Relaxed structures from a DFT study of Al(CH3)F2 adsorbed on Rh(211)

They can include metastable forms and reference structures, such as a clean host or a free molecule. Learned potentials proposed many of the starting structures, and made any amorphous part.

A slab (AlCF2H3Rh72), relaxed in rev-vdW-DF2 with the first 36 atoms held:
79
Lattice="10.4379 0 0 -2.0876 10.227 0 0 0 25" pbc="T T F"
Rh 9.394 0.852 6
Rh 7.307 2.557 6
Rh 5.219 4.261 6
Rh 3.131 5.966 6
Rh 1.044 7.67 6
Rh -1.044 9.375 6
Rh 3.479 0 6.778
Rh 1.392 1.704 6.778
Rh -0.696 3.409 6.778
Rh 7.654 5.114 6.778
Rh 5.567 6.818 6.778
Rh 3.479 8.523 6.778
Rh 5.915 0.852 7.556
Rh 3.827 2.557 7.556
Rh 1.74 4.261 7.556
Rh -0.348 5.966 7.556
Rh 8.002 7.67 7.556
Rh 5.915 9.375 7.556
Rh 0 0 8.334
Rh 8.35 1.704 8.334
Rh 6.263 3.409 8.334
Rh 4.175 5.114 8.334
Rh 2.088 6.818 8.334
Rh 0 8.523 8.334
Rh 2.436 0.852 9.112
Rh 0.348 2.557 9.112
Rh 8.698 4.261 9.112
Rh 6.611 5.966 9.112
Rh 4.523 7.67 9.112
Rh 2.436 9.375 9.112
Rh 6.959 0 9.89
Rh 4.871 1.704 9.89
Rh 2.783 3.409 9.89
Rh 0.696 5.114 9.89
Rh -1.392 6.818 9.89
Rh 6.959 8.523 9.89
Rh 9.384 0.842 10.647
Rh -1.056 9.36 10.65
Rh 7.297 2.548 10.65
Rh 5.209 4.247 10.659
Rh 3.125 5.958 10.652
Rh 1.034 7.655 10.652
Rh 1.355 1.691 11.42
Rh 9.733 3.375 11.433
Rh 7.641 5.09 11.399
Rh 5.549 6.799 11.389
Rh 3.461 8.5 11.399
Rh 1.367 10.21 11.389
Rh 5.912 0.853 12.175
Rh 3.818 2.567 12.185
Rh 1.738 4.261 12.174
Rh -0.346 5.955 12.178
Rh 7.994 7.676 12.185
Rh 5.918 9.37 12.184
Rh 8.343 1.703 13.035
Rh 6.26 3.419 13.035
Rh 4.175 5.107 13.042
Rh 2.094 6.812 13.037
Rh -0.005 8.515 13.031
Rh -2.078 10.219 13.005
Rh 2.455 0.818 13.677
Rh 8.678 4.258 13.706
Rh 6.603 5.979 13.693
Rh 4.526 7.651 13.696
Rh 2.403 9.353 13.688
Rh 0.348 2.526 13.909
Rh 4.859 1.654 14.411
Rh 2.769 3.353 14.433
Rh 0.64 5.122 14.411
Rh 9.014 6.779 14.41
Rh 4.809 10.169 14.392
Rh 6.949 8.499 14.468
Al 8.987 1.262 15.403
C 1.115 2.741 15.913
F 7.579 10.061 16.134
H 2.191 3.074 16.207
H 1.07 1.746 16.386
H 0.471 3.437 16.477
F 8.542 2.305 16.64

A slab (AlCF2H3Rh72), relaxed in rev-vdW-DF2 with the first 36 atoms held:
79
Lattice="10.4379 0 0 -2.0876 10.227 0 0 0 25" pbc="T T F"
Rh 9.394 0.852 6
Rh 7.307 2.557 6
Rh 5.219 4.261 6
Rh 3.131 5.966 6
Rh 1.044 7.67 6
Rh -1.044 9.375 6
Rh 3.479 0 6.778
Rh 1.392 1.704 6.778
Rh -0.696 3.409 6.778
Rh 7.654 5.114 6.778
Rh 5.567 6.818 6.778
Rh 3.479 8.523 6.778
Rh 5.915 0.852 7.556
Rh 3.827 2.557 7.556
Rh 1.74 4.261 7.556
Rh -0.348 5.966 7.556
Rh 8.002 7.67 7.556
Rh 5.915 9.375 7.556
Rh 0 0 8.334
Rh 8.35 1.704 8.334
Rh 6.263 3.409 8.334
Rh 4.175 5.114 8.334
Rh 2.088 6.818 8.334
Rh 0 8.523 8.334
Rh 2.436 0.852 9.112
Rh 0.348 2.557 9.112
Rh 8.698 4.261 9.112
Rh 6.611 5.966 9.112
Rh 4.523 7.67 9.112
Rh 2.436 9.375 9.112
Rh 6.959 0 9.89
Rh 4.871 1.704 9.89
Rh 2.783 3.409 9.89
Rh 0.696 5.114 9.89
Rh -1.392 6.818 9.89
Rh 6.959 8.523 9.89
Rh 9.382 0.839 10.649
Rh 7.293 2.55 10.649
Rh 3.123 5.957 10.648
Rh -1.055 9.354 10.645
Rh 5.204 4.248 10.659
Rh 1.033 7.654 10.654
Rh 1.371 1.678 11.4
Rh 9.723 3.382 11.407
Rh 7.637 5.094 11.402
Rh 5.545 6.801 11.397
Rh 3.461 8.503 11.401
Rh 1.369 10.206 11.397
Rh 5.921 0.849 12.192
Rh 3.838 2.548 12.2
Rh 1.754 4.263 12.174
Rh -0.35 5.961 12.179
Rh 7.987 7.68 12.189
Rh 5.914 9.377 12.185
Rh 6.266 3.426 13.024
Rh 4.177 5.119 13.043
Rh 2.088 6.812 13.04
Rh -0.009 8.519 13.033
Rh -2.082 10.222 13.015
Rh 8.334 1.703 13.051
Rh 2.422 0.84 13.698
Rh 0.36 2.55 13.724
Rh 8.691 4.259 13.705
Rh 6.602 5.98 13.696
Rh 4.52 7.675 13.702
Rh 2.389 9.336 13.684
Rh 4.833 1.667 14.448
Rh 2.752 3.369 14.416
Rh 0.664 5.075 14.415
Rh 9.016 6.77 14.413
Rh 6.942 8.497 14.464
Rh 4.798 10.218 14.469
Al 9.287 1.147 15.345
C 6.024 0.88 16.194
F 7.636 9.892 16.155
H 4.975 1.355 16.322
F 8.984 2.249 16.578
H 6.727 1.577 16.666
H 3.82 10.175 16.773

A slab (AlCF2H3Rh72), relaxed in rev-vdW-DF2 with the first 36 atoms held:
79
Lattice="10.4379 0 0 -2.0876 10.227 0 0 0 25" pbc="T T F"
Rh 9.394 0.852 6
Rh 7.307 2.557 6
Rh 5.219 4.261 6
Rh 3.131 5.966 6
Rh 1.044 7.67 6
Rh -1.044 9.375 6
Rh 3.479 0 6.778
Rh 1.392 1.704 6.778
Rh -0.696 3.409 6.778
Rh 7.654 5.114 6.778
Rh 5.567 6.818 6.778
Rh 3.479 8.523 6.778
Rh 5.915 0.852 7.556
Rh 3.827 2.557 7.556
Rh 1.74 4.261 7.556
Rh -0.348 5.966 7.556
Rh 8.002 7.67 7.556
Rh 5.915 9.375 7.556
Rh 0 0 8.334
Rh 8.35 1.704 8.334
Rh 6.263 3.409 8.334
Rh 4.175 5.114 8.334
Rh 2.088 6.818 8.334
Rh 0 8.523 8.334
Rh 2.436 0.852 9.112
Rh 0.348 2.557 9.112
Rh 8.698 4.261 9.112
Rh 6.611 5.966 9.112
Rh 4.523 7.67 9.112
Rh 2.436 9.375 9.112
Rh 6.959 0 9.89
Rh 4.871 1.704 9.89
Rh 2.783 3.409 9.89
Rh 0.696 5.114 9.89
Rh -1.392 6.818 9.89
Rh 6.959 8.523 9.89
Rh 5.212 4.247 10.646
Rh 3.12 5.96 10.649
Rh 9.388 0.843 10.65
Rh 7.297 2.545 10.651
Rh 1.038 7.658 10.658
Rh -1.055 9.363 10.653
Rh 1.369 1.682 11.392
Rh 9.723 3.385 11.392
Rh 7.628 5.096 11.395
Rh 5.533 6.797 11.435
Rh 3.475 8.486 11.427
Rh 1.377 10.202 11.395
Rh 5.915 0.851 12.165
Rh 3.812 2.559 12.185
Rh 1.737 4.256 12.181
Rh -0.347 5.96 12.173
Rh 7.995 7.676 12.169
Rh 5.904 9.358 12.183
Rh 10.434 -0.001 13.041
Rh 8.351 1.7 13.034
Rh 6.27 3.405 13.029
Rh 4.167 5.09 13.024
Rh 2.075 6.817 13.033
Rh -0.004 8.528 13.034
Rh 2.424 0.853 13.689
Rh 0.331 2.543 13.692
Rh 8.688 4.249 13.686
Rh 6.64 5.961 13.715
Rh 2.416 9.378 13.684
Rh 4.48 7.665 13.936
Rh 6.937 0.012 14.408
Rh 4.844 1.667 14.407
Rh 2.755 3.353 14.444
Rh 0.637 5.077 14.408
Rh 9.032 6.786 14.406
Rh 6.965 8.505 14.415
Al 4.444 5.623 15.434
C 4.058 7.75 16.076
H 3.385 8.623 16.099
F 3.181 4.766 16.272
F 5.855 5.371 16.33
H 3.458 7.008 16.654
H 4.964 7.97 16.657

A slab (AlCF2H3Rh72), relaxed in rev-vdW-DF2 with the first 36 atoms held:
79
Lattice="10.4379 0 0 -2.0876 10.227 0 0 0 25" pbc="T T F"
Rh 9.394 0.852 6
Rh 7.307 2.557 6
Rh 5.219 4.261 6
Rh 3.131 5.966 6
Rh 1.044 7.67 6
Rh -1.044 9.375 6
Rh 3.479 0 6.778
Rh 1.392 1.704 6.778
Rh -0.696 3.409 6.778
Rh 7.654 5.114 6.778
Rh 5.567 6.818 6.778
Rh 3.479 8.523 6.778
Rh 5.915 0.852 7.556
Rh 3.827 2.557 7.556
Rh 1.74 4.261 7.556
Rh -0.348 5.966 7.556
Rh 8.002 7.67 7.556
Rh 5.915 9.375 7.556
Rh 0 0 8.334
Rh 8.35 1.704 8.334
Rh 6.263 3.409 8.334
Rh 4.175 5.114 8.334
Rh 2.088 6.818 8.334
Rh 0 8.523 8.334
Rh 2.436 0.852 9.112
Rh 0.348 2.557 9.112
Rh 8.698 4.261 9.112
Rh 6.611 5.966 9.112
Rh 4.523 7.67 9.112
Rh 2.436 9.375 9.112
Rh 6.959 0 9.89
Rh 4.871 1.704 9.89
Rh 2.783 3.409 9.89
Rh 0.696 5.114 9.89
Rh -1.392 6.818 9.89
Rh 6.959 8.523 9.89
Rh 9.385 0.837 10.657
Rh 7.296 2.541 10.658
Rh 5.205 4.246 10.662
Rh 3.117 5.951 10.657
Rh 1.032 7.659 10.659
Rh -1.052 9.364 10.658
Rh 1.374 1.684 11.395
Rh 9.729 3.385 11.395
Rh 7.638 5.094 11.389
Rh 5.548 6.797 11.395
Rh 3.455 8.503 11.402
Rh 1.379 10.206 11.395
Rh 5.906 0.855 12.187
Rh 3.826 2.549 12.216
Rh 1.753 4.246 12.195
Rh -0.346 5.963 12.177
Rh 8.004 7.67 12.178
Rh 5.906 9.377 12.183
Rh 8.35 1.71 13.034
Rh 6.265 3.416 13.029
Rh 4.179 5.112 13.034
Rh 2.09 6.817 13.039
Rh 0 8.524 13.045
Rh -2.088 10.225 13.043
Rh 2.407 0.829 13.72
Rh 0.325 2.548 13.689
Rh 8.685 4.257 13.689
Rh 6.607 5.958 13.692
Rh 4.521 7.652 13.692
Rh 2.43 9.352 13.701
Rh 0.647 5.085 14.409
Rh 9.012 6.773 14.419
Rh 6.928 8.475 14.414
Rh 4.855 10.168 14.41
Rh 4.887 1.638 14.485
Rh 2.72 3.412 14.452
Al 3.138 1.184 16.137
C 5.372 1.829 16.549
H 6.314 1.26 16.64
H 5.574 2.907 16.637
F 2.481 2.695 16.668
F 0.776 10.166 17.207
H 4.795 1.53 17.45

A slab (AlCF2H3Rh72), relaxed in rev-vdW-DF2 with the first 36 atoms held:
79
Lattice="10.4379 0 0 -2.0876 10.227 0 0 0 25" pbc="T T F"
Rh 9.394 0.852 6
Rh 7.307 2.557 6
Rh 5.219 4.261 6
Rh 3.131 5.966 6
Rh 1.044 7.67 6
Rh -1.044 9.375 6
Rh 3.479 0 6.778
Rh 1.392 1.704 6.778
Rh -0.696 3.409 6.778
Rh 7.654 5.114 6.778
Rh 5.567 6.818 6.778
Rh 3.479 8.523 6.778
Rh 5.915 0.852 7.556
Rh 3.827 2.557 7.556
Rh 1.74 4.261 7.556
Rh -0.348 5.966 7.556
Rh 8.002 7.67 7.556
Rh 5.915 9.375 7.556
Rh 0 0 8.334
Rh 8.35 1.704 8.334
Rh 6.263 3.409 8.334
Rh 4.175 5.114 8.334
Rh 2.088 6.818 8.334
Rh 0 8.523 8.334
Rh 2.436 0.852 9.112
Rh 0.348 2.557 9.112
Rh 8.698 4.261 9.112
Rh 6.611 5.966 9.112
Rh 4.523 7.67 9.112
Rh 2.436 9.375 9.112
Rh 6.959 0 9.89
Rh 4.871 1.704 9.89
Rh 2.783 3.409 9.89
Rh 0.696 5.114 9.89
Rh -1.392 6.818 9.89
Rh 6.959 8.523 9.89
Rh 9.385 0.843 10.656
Rh 7.295 2.545 10.655
Rh 5.208 4.257 10.66
Rh 3.126 5.956 10.657
Rh 1.035 7.659 10.655
Rh -1.054 9.366 10.653
Rh 1.372 1.683 11.392
Rh 9.72 3.386 11.394
Rh 7.641 5.085 11.376
Rh 5.533 6.805 11.429
Rh 3.47 8.491 11.412
Rh 1.378 10.202 11.398
Rh 5.916 0.847 12.168
Rh 3.824 2.559 12.176
Rh 1.737 4.256 12.176
Rh -0.358 5.968 12.175
Rh 7.989 7.675 12.183
Rh 5.909 9.349 12.204
Rh 10.434 0 13.041
Rh 8.349 1.701 13.041
Rh 6.263 3.412 13.037
Rh 4.166 5.102 13.044
Rh 2.067 6.811 13.007
Rh -0.011 8.528 13.036
Rh 2.421 0.851 13.692
Rh 0.336 2.543 13.692
Rh 8.684 4.25 13.688
Rh 6.618 5.945 13.687
Rh 2.414 9.382 13.683
Rh 4.448 7.643 13.906
Rh 6.924 0.011 14.411
Rh 4.837 1.678 14.41
Rh 2.74 3.369 14.423
Rh 0.656 5.066 14.409
Rh 9.034 6.763 14.413
Rh 6.959 8.51 14.444
H 2.828 8.372 15.841
Al 5.541 6.466 15.854
C 3.523 7.512 15.872
H 2.917 6.601 15.984
F 6.525 7.654 16.644
F 5.117 5.191 16.843
H 4.08 7.705 16.817
